Relaxed structures from a DFT study of the gas-phase ligand exchange Pt(acac)2 + Zn(C2H5)2 → Pt(C2H5)(acac) + Zn(C2H5)(acac); acac: acetylacetonate

They can include metastable forms and fragments. Learned potentials proposed many of the starting structures.

A free molecule (7 C, 12 H, 2 O and 1 Pt atoms, singlet), relaxed in ωB97X-D3(BJ):
22
pbc="F F F"
Pt 1.372 0.322 0.282
C 3.209 0.364 -0.544
H 3.34 1.099 -1.348
H 3.627 -0.619 -0.797
C 3.434 0.843 0.833
H 4 0.188 1.508
H 3.713 1.897 0.96
H 2.343 0.882 1.526
C -1.526 -1.084 -2.575
H -1.29 -0.355 -3.365
H -2.609 -1.261 -2.553
H -1.007 -2.021 -2.83
C -0.998 -0.571 -1.257
O 0.262 -0.358 -1.259
C -1.881 -0.376 -0.19
H -2.932 -0.61 -0.364
C -1.527 0.096 1.092
C -2.603 0.252 2.143
H -2.344 -0.368 3.015
H -2.624 1.299 2.481
H -3.597 -0.033 1.774
O -0.362 0.414 1.468

The products' complex (14 C, 24 H, 4 O, 1 Pt and 1 Zn atoms, singlet), relaxed in ωB97X-D3(BJ):
44
pbc="F F F"
Pt 1.212 -0.11 -0.361
C 3.806 -0.423 2.988
H 3.652 -0.721 4.033
H 4.539 -1.094 2.516
H 4.225 0.595 2.957
C 2.527 -0.446 2.184
O 2.699 -0.179 0.954
C 1.312 -0.721 2.856
H 1.393 -0.863 3.934
C 0.019 -0.782 2.326
C -1.167 -0.926 3.244
H -1.822 -1.729 2.876
H -0.877 -1.127 4.284
H -1.743 0.014 3.21
O -0.269 -0.71 1.079
C -4.495 -1.893 -1.777
H -4.705 -2.523 -0.899
H -4.513 -2.51 -2.685
H -5.29 -1.134 -1.83
C -3.172 -1.195 -1.566
O -3.102 -0.451 -0.552
C -2.117 -1.446 -2.49
H -2.324 -2.148 -3.297
C -0.821 -0.959 -2.394
C 0.257 -1.468 -3.307
H 1.002 -2.011 -2.707
H 0.775 -0.618 -3.773
H -0.147 -2.133 -4.081
O -0.476 -0.048 -1.534
Zn -1.588 0.68 0.071
C -1.537 2.452 0.928
H -1.799 3.22 0.178
H -2.327 2.518 1.698
C -0.169 2.775 1.546
H 0.109 2.051 2.331
H 0.635 2.733 0.793
H -0.138 3.778 2.008
C 2.527 0.591 -1.722
H 2.772 -0.204 -2.45
H 3.466 0.821 -1.19
C 2.019 1.837 -2.451
H 2.758 2.212 -3.182
H 1.083 1.64 -2.999
H 1.809 2.657 -1.746

The reactants' complex (14 C, 24 H, 4 O, 1 Pt and 1 Zn atoms, singlet), relaxed in ωB97X-D3(BJ):
44
pbc="F F F"
Pt 0.603 0.953 -0.073
C 3.784 1.983 2.557
H 4.225 1.477 3.425
H 4.56 2.149 1.794
H 3.406 2.972 2.86
C 2.655 1.194 1.944
O 2.119 1.757 0.935
C 2.293 -0.049 2.506
H 2.862 -0.378 3.375
C 1.28 -0.902 2.058
C 0.998 -2.206 2.752
H 1.111 -3.026 2.026
H 1.661 -2.376 3.609
H -0.051 -2.208 3.088
O 0.516 -0.678 1.054
C -2.589 -0.234 -2.625
H -2.175 -1.218 -2.896
H -3.066 0.221 -3.502
H -3.342 -0.401 -1.839
C -1.483 0.618 -2.066
O -0.912 0.109 -1.039
C -1.149 1.843 -2.651
H -1.729 2.145 -3.522
C -0.137 2.73 -2.224
C 0.079 4.021 -2.972
H 1.123 4.067 -3.314
H -0.077 4.864 -2.281
H -0.595 4.125 -3.832
O 0.651 2.566 -1.238
Zn -1.297 -1.995 0.132
C -0.227 -3.176 -1.041
H -0.883 -3.581 -1.837
H 0.082 -4.068 -0.463
C 1.009 -2.527 -1.679
H 0.74 -1.66 -2.305
H 1.709 -2.145 -0.918
H 1.579 -3.224 -2.322
C -2.751 -1.38 1.325
H -2.915 -2.129 2.124
H -3.697 -1.381 0.75
C -2.542 0.005 1.955
H -1.644 0.032 2.596
H -3.393 0.326 2.583
H -2.391 0.784 1.19
